Relaxed structures from a DFT study of the etch step (*Ge)3GeH + HF(g) + H2O(g) → (*Ge)3GeF + H2(g) + H2O(g) (HF replacing H, with H2O as the proton's relay) on Ge(111), with one H on each top Ge atom

They can include metastable forms, forms that only their symmetry keeps from distorting, and reference structures, such as a clean host or a free molecule. Many lattices were held, and may come from another functional. Learned potentials proposed many of the starting structures, and made any amorphous part.

A slab (1 F, 54 Ge, 21 H and 1 O atoms), relaxed in r2SCAN+rVV10 with the first 27 atoms held:
77
Lattice="11.9997 0 0 -5.9999 10.3921 0 0 0 25" pbc="T T F"
H 0 0 6
H 4 0 6
H 8 0 6
H -2 3.464 6
H 2 3.464 6
H 6 3.464 6
H -4 6.928 6
H 0 6.928 6
H 4 6.928 6
Ge 0 0 7.541
Ge 4 0 7.541
Ge 8 0 7.541
Ge -2 3.464 7.541
Ge 2 3.464 7.541
Ge 6 3.464 7.541
Ge -4 6.928 7.541
Ge 0 6.928 7.541
Ge 4 6.928 7.541
Ge 0 2.309 8.358
Ge 4 2.309 8.358
Ge 8 2.309 8.358
Ge -2 5.773 8.358
Ge 2 5.773 8.358
Ge 6 5.773 8.358
Ge -4 9.237 8.358
Ge 0 9.237 8.358
Ge 4 9.237 8.358
Ge 0.008 2.298 10.796
Ge 4.008 2.302 10.797
Ge 8.011 2.306 10.798
Ge -1.999 5.762 10.799
Ge 2.006 5.761 10.797
Ge 6.007 5.762 10.804
Ge -3.995 9.222 10.798
Ge 0.005 9.227 10.785
Ge 4.012 9.224 10.798
Ge 2.01 1.141 11.61
Ge 6.012 1.141 11.595
Ge 10.009 1.142 11.614
Ge 0.006 4.607 11.613
Ge 4.008 4.608 11.631
Ge 8.006 4.61 11.643
Ge -1.987 8.072 11.608
Ge 2.004 8.074 11.596
Ge 6.01 8.067 11.637
Ge 6.013 1.144 14.025
Ge -1.992 8.068 14.046
Ge 2.007 8.075 14.029
Ge 2.013 1.133 14.053
Ge 10.01 1.145 14.057
Ge 0 4.61 14.057
Ge 4.018 4.619 14.083
Ge 8.008 4.623 14.096
Ge 6.02 8.069 14.089
Ge 2.006 3.448 14.82
Ge 6.015 3.435 14.847
Ge 0.014 6.922 14.832
Ge 3.997 6.939 14.845
Ge -5.991 10.385 14.848
Ge -1.975 10.378 14.825
Ge 2.006 10.38 14.824
Ge -1.991 3.449 14.852
Ge -3.973 6.93 14.887
H 0.016 0.011 16.398
H 6.007 3.326 16.39
H -1.967 3.441 16.402
H 1.983 3.426 16.381
H 0.028 6.927 16.384
H -3.887 6.983 16.423
H 3.915 6.999 16.384
H -1.966 10.389 16.377
H 1.993 10.376 16.375
F 6.131 5.789 17.306
H 3.779 3.872 17.541
H 5.335 5.356 17.616
H 3.23 5.249 17.902
O 3.972 4.656 18.071

A slab (1 F, 54 Ge, 21 H and 1 O atoms), relaxed in r2SCAN+rVV10 with the first 27 atoms held:
77
Lattice="11.9997 0 0 -5.9999 10.3921 0 0 0 25" pbc="T T F"
H 0 0 6
H 4 0 6
H 8 0 6
H -2 3.464 6
H 2 3.464 6
H 6 3.464 6
H -4 6.928 6
H 0 6.928 6
H 4 6.928 6
Ge 0 0 7.541
Ge 4 0 7.541
Ge 8 0 7.541
Ge -2 3.464 7.541
Ge 2 3.464 7.541
Ge 6 3.464 7.541
Ge -4 6.928 7.541
Ge 0 6.928 7.541
Ge 4 6.928 7.541
Ge 0 2.309 8.358
Ge 4 2.309 8.358
Ge 8 2.309 8.358
Ge -2 5.773 8.358
Ge 2 5.773 8.358
Ge 6 5.773 8.358
Ge -4 9.237 8.358
Ge 0 9.237 8.358
Ge 4 9.237 8.358
Ge 0.002 2.309 10.796
Ge 4.002 2.31 10.799
Ge 8 2.308 10.795
Ge -1.997 5.773 10.794
Ge 2.004 5.769 10.801
Ge 5.999 5.769 10.8
Ge -3.994 9.239 10.792
Ge -0.003 9.238 10.793
Ge 4.001 9.238 10.796
Ge 2.003 1.153 11.615
Ge 6.003 1.153 11.615
Ge 10.002 1.154 11.614
Ge 0.002 4.617 11.617
Ge 4.003 4.616 11.644
Ge 8.005 4.618 11.611
Ge -1.997 8.08 11.615
Ge 2 8.081 11.606
Ge 6.007 8.082 11.605
Ge 6.038 8.097 14.049
Ge 2.003 1.156 14.057
Ge 6.003 1.152 14.058
Ge 10.003 1.154 14.056
Ge 0.006 4.613 14.058
Ge 4.003 4.576 14.107
Ge 8.004 4.611 14.052
Ge -1.995 8.083 14.058
Ge 1.974 8.097 14.05
Ge 4.009 6.938 14.731
Ge 0.006 0.005 14.846
Ge 4.003 -0.001 14.843
Ge 8.005 0.005 14.846
Ge -1.994 3.463 14.842
Ge -3.983 6.915 14.845
Ge -0.002 6.919 14.848
Ge 1.985 3.448 14.879
Ge 6.027 3.448 14.871
H 1.953 3.42 16.418
H 6.068 3.426 16.414
H -1.997 3.46 16.391
H -3.988 6.919 16.394
H 0.001 6.931 16.395
H -5.991 10.389 16.394
H -1.996 10.388 16.393
H 2.004 10.388 16.394
F 4.012 7.035 16.529
H 3.945 5.511 17.491
O 3.89 4.591 17.795
H 1.367 4.955 18.512
H 4.464 4.553 18.566
H 0.666 5.127 18.703

A slab (1 F, 54 Ge, 21 H and 1 O atoms), relaxed in r2SCAN+rVV10 with the first 27 atoms held:
77
Lattice="11.9997 0 0 -5.9999 10.3921 0 0 0 25" pbc="T T F"
H 0 0 6
H 4 0 6
H 8 0 6
H -2 3.464 6
H 2 3.464 6
H 6 3.464 6
H -4 6.928 6
H 0 6.928 6
H 4 6.928 6
Ge 0 0 7.541
Ge 4 0 7.541
Ge 8 0 7.541
Ge -2 3.464 7.541
Ge 2 3.464 7.541
Ge 6 3.464 7.541
Ge -4 6.928 7.541
Ge 0 6.928 7.541
Ge 4 6.928 7.541
Ge 0 2.309 8.358
Ge 4 2.309 8.358
Ge 8 2.309 8.358
Ge -2 5.773 8.358
Ge 2 5.773 8.358
Ge 6 5.773 8.358
Ge -4 9.237 8.358
Ge 0 9.237 8.358
Ge 4 9.237 8.358
Ge -0.003 2.309 10.795
Ge 3.996 2.312 10.797
Ge 7.998 2.313 10.798
Ge -2.008 5.772 10.799
Ge 2 5.772 10.797
Ge 5.999 5.774 10.804
Ge -4.004 9.235 10.797
Ge -0.003 9.235 10.785
Ge 4.007 9.236 10.797
Ge 5.999 1.149 11.596
Ge 1.999 1.153 11.61
Ge 9.999 1.154 11.613
Ge -0.002 4.618 11.611
Ge 4 4.619 11.631
Ge 7.996 4.619 11.64
Ge -1.998 8.083 11.608
Ge 1.999 8.085 11.595
Ge 6.002 8.079 11.638
Ge 6.002 1.152 14.028
Ge -2.004 8.081 14.047
Ge 2.001 8.083 14.026
Ge 2.007 1.143 14.054
Ge 10.001 1.153 14.056
Ge -0.006 4.622 14.056
Ge 4.02 4.628 14.083
Ge 8.001 4.626 14.093
Ge 6.012 8.079 14.088
Ge 0.003 0.003 14.848
Ge 2.004 3.461 14.816
Ge 0.005 6.935 14.828
Ge 3.991 6.947 14.846
Ge -1.985 10.388 14.834
Ge 1.998 10.386 14.823
Ge 6.012 3.438 14.856
Ge -1.996 3.458 14.85
Ge -3.982 6.934 14.883
H 0.01 0.021 16.398
H 4.023 0.002 16.384
H 6.003 3.325 16.397
H -1.972 3.448 16.4
H 1.984 3.437 16.381
H 0.023 6.937 16.38
H -3.899 6.981 16.42
H 3.909 7.005 16.383
H 1.988 10.376 16.373
F 6.079 5.768 17.282
H 3.48 4.113 17.41
H 5.288 5.325 17.588
O 3.928 4.637 18.09
H 3.289 5.315 18.335

A slab (1 F, 54 Ge, 21 H and 1 O atoms), relaxed in r2SCAN+rVV10 with the first 27 atoms held:
77
Lattice="11.9997 0 0 -5.9999 10.3921 0 0 0 25" pbc="T T F"
H 0 0 6
H 4 0 6
H 8 0 6
H -2 3.464 6
H 2 3.464 6
H 6 3.464 6
H -4 6.928 6
H 0 6.928 6
H 4 6.928 6
Ge 0 0 7.541
Ge 4 0 7.541
Ge 8 0 7.541
Ge -2 3.464 7.541
Ge 2 3.464 7.541
Ge 6 3.464 7.541
Ge -4 6.928 7.541
Ge 0 6.928 7.541
Ge 4 6.928 7.541
Ge 0 2.309 8.358
Ge 4 2.309 8.358
Ge 8 2.309 8.358
Ge -2 5.773 8.358
Ge 2 5.773 8.358
Ge 6 5.773 8.358
Ge -4 9.237 8.358
Ge 0 9.237 8.358
Ge 4 9.237 8.358
Ge -0.001 2.311 10.798
Ge 4.002 2.312 10.791
Ge 8.003 2.312 10.798
Ge -1.997 5.777 10.796
Ge 2.001 5.779 10.797
Ge 6.003 5.778 10.796
Ge -3.997 9.241 10.796
Ge 0 9.243 10.796
Ge 4.001 9.245 10.798
Ge 2.005 1.159 11.609
Ge 6.002 1.16 11.615
Ge 10.001 1.158 11.632
Ge 0.003 4.62 11.615
Ge 4.003 4.62 11.606
Ge 8.004 4.621 11.615
Ge -1.997 8.085 11.616
Ge 2.002 8.088 11.615
Ge 6.002 8.087 11.617
Ge 2.004 1.153 14.048
Ge 4.003 4.604 14.047
Ge 10.001 1.149 14.08
Ge 6.006 1.15 14.058
Ge 0.001 4.617 14.058
Ge 8.007 4.616 14.058
Ge -1.995 8.085 14.061
Ge 1.992 8.096 14.059
Ge 6.012 8.092 14.063
Ge 4.003 0.002 14.843
Ge 2.002 3.459 14.84
Ge 6.007 3.461 14.84
Ge -3.992 6.924 14.844
Ge 0.004 6.924 14.845
Ge 3.999 6.92 14.796
Ge 0.012 0.008 14.852
Ge 8 0.004 14.87
Ge -1.994 3.461 14.851
H 0.06 0.019 16.395
H 4.003 0.002 16.393
H -1.992 3.473 16.4
H 2.014 3.458 16.39
H 6.002 3.468 16.391
H -3.992 6.919 16.395
H 0.009 6.923 16.395
H 3.975 6.874 16.354
H 1.975 10.385 16.413
H 5.227 7.604 17.454
O 5.597 8.211 18.114
H 4.608 9.498 18.127
F 4 10.23 18.075
H 5.607 7.715 18.939

A slab (1 F, 54 Ge, 21 H and 1 O atoms), relaxed in r2SCAN+rVV10 with the first 27 atoms held:
77
Lattice="11.9997 0 0 -5.9999 10.3921 0 0 0 25" pbc="T T F"
H 0 0 6
H 4 0 6
H 8 0 6
H -2 3.464 6
H 2 3.464 6
H 6 3.464 6
H -4 6.928 6
H 0 6.928 6
H 4 6.928 6
Ge 0 0 7.541
Ge 4 0 7.541
Ge 8 0 7.541
Ge -2 3.464 7.541
Ge 2 3.464 7.541
Ge 6 3.464 7.541
Ge -4 6.928 7.541
Ge 0 6.928 7.541
Ge 4 6.928 7.541
Ge 0 2.309 8.358
Ge 4 2.309 8.358
Ge 8 2.309 8.358
Ge -2 5.773 8.358
Ge 2 5.773 8.358
Ge 6 5.773 8.358
Ge -4 9.237 8.358
Ge 0 9.237 8.358
Ge 4 9.237 8.358
Ge 0.002 2.307 10.796
Ge 4.003 2.313 10.798
Ge 8.003 2.31 10.797
Ge -1.994 5.773 10.796
Ge 2.007 5.772 10.797
Ge 6.002 5.772 10.799
Ge -3.995 9.238 10.796
Ge 0.007 9.237 10.791
Ge 4.003 9.237 10.795
Ge 2.004 1.155 11.615
Ge 6.003 1.152 11.609
Ge 10.002 1.153 11.616
Ge 0.006 4.617 11.613
Ge 4.005 4.619 11.63
Ge 8.005 4.619 11.617
Ge -1.991 8.083 11.606
Ge 2.004 8.08 11.614
Ge 6.004 8.082 11.613
Ge 6.007 1.152 14.049
Ge -1.983 8.087 14.046
Ge 2.005 1.156 14.058
Ge 10.002 1.15 14.061
Ge 0.008 4.614 14.057
Ge 4.007 4.621 14.078
Ge 8 4.603 14.064
Ge 2.011 8.079 14.056
Ge 5.986 8.082 14.057
Ge 4.007 0.001 14.839
Ge -1.99 3.46 14.845
Ge -3.992 6.932 14.799
Ge 0.009 6.924 14.838
Ge -5.993 10.39 14.843
Ge 2.003 10.387 14.842
Ge 2.007 3.462 14.852
Ge 6.001 3.45 14.852
Ge 4 6.926 14.865
H 6.01 3.405 16.395
H -1.987 3.462 16.396
H 1.998 3.455 16.401
H 0 6.926 16.389
H 3.999 6.949 16.402
H -3.968 6.979 16.363
H -5.991 10.384 16.393
H -1.986 10.381 16.389
H 2.001 10.387 16.392
H 7.938 5.569 17.452
O 7.627 4.94 18.122
F 5.065 5.217 18.111
H 6.008 5.087 18.158
H 8.062 5.202 18.94

A slab (1 F, 54 Ge, 21 H and 1 O atoms), relaxed in r2SCAN+rVV10 with the first 27 atoms held:
77
Lattice="11.9997 0 0 -5.9999 10.3921 0 0 0 25" pbc="T T F"
H 0 0 6
H 4 0 6
H 8 0 6
H -2 3.464 6
H 2 3.464 6
H 6 3.464 6
H -4 6.928 6
H 0 6.928 6
H 4 6.928 6
Ge 0 0 7.541
Ge 4 0 7.541
Ge 8 0 7.541
Ge -2 3.464 7.541
Ge 2 3.464 7.541
Ge 6 3.464 7.541
Ge -4 6.928 7.541
Ge 0 6.928 7.541
Ge 4 6.928 7.541
Ge 0 2.309 8.358
Ge 4 2.309 8.358
Ge 8 2.309 8.358
Ge -2 5.773 8.358
Ge 2 5.773 8.358
Ge 6 5.773 8.358
Ge -4 9.237 8.358
Ge 0 9.237 8.358
Ge 4 9.237 8.358
Ge -0.006 2.295 10.794
Ge 3.993 2.307 10.801
Ge 7.99 2.292 10.795
Ge -2.009 5.757 10.794
Ge 2.001 5.761 10.801
Ge 5.988 5.756 10.8
Ge -4.008 9.224 10.793
Ge -0.009 9.226 10.795
Ge 3.995 9.225 10.794
Ge 1.997 1.14 11.61
Ge 5.99 1.141 11.616
Ge 9.994 1.141 11.613
Ge -0.003 4.606 11.604
Ge 7.992 4.6 11.609
Ge -2.007 8.067 11.609
Ge 1.995 8.073 11.61
Ge 5.995 8.067 11.609
Ge 3.995 4.608 11.656
Ge 0.003 4.596 14.045
Ge 7.993 4.6 14.05
Ge 1.997 1.14 14.052
Ge 10 1.142 14.056
Ge 5.998 1.151 14.059
Ge 4.007 4.608 14.115
Ge -2.013 8.076 14.053
Ge 2.015 8.082 14.051
Ge 6 8.071 14.05
Ge 9.999 3.454 14.832
Ge 0.004 6.918 14.797
Ge 7.997 6.907 14.837
Ge -1.999 10.383 14.842
Ge 1.998 10.387 14.843
Ge 6.001 10.377 14.838
Ge 1.994 3.442 14.851
Ge 6.014 3.447 14.88
Ge 4.007 6.931 14.856
H 1.934 3.407 16.397
H 6.074 3.419 16.421
H -1.99 3.459 16.384
H -0.003 6.927 16.363
H 8.003 6.911 16.387
H 4.009 7.012 16.393
H -2 10.375 16.392
H 2.006 10.379 16.394
H 6.006 10.376 16.388
H 1.466 6.325 17.395
F 4.072 4.617 17.608
H 3.282 5.117 17.8
O 1.925 5.917 18.143
H 1.271 5.337 18.548
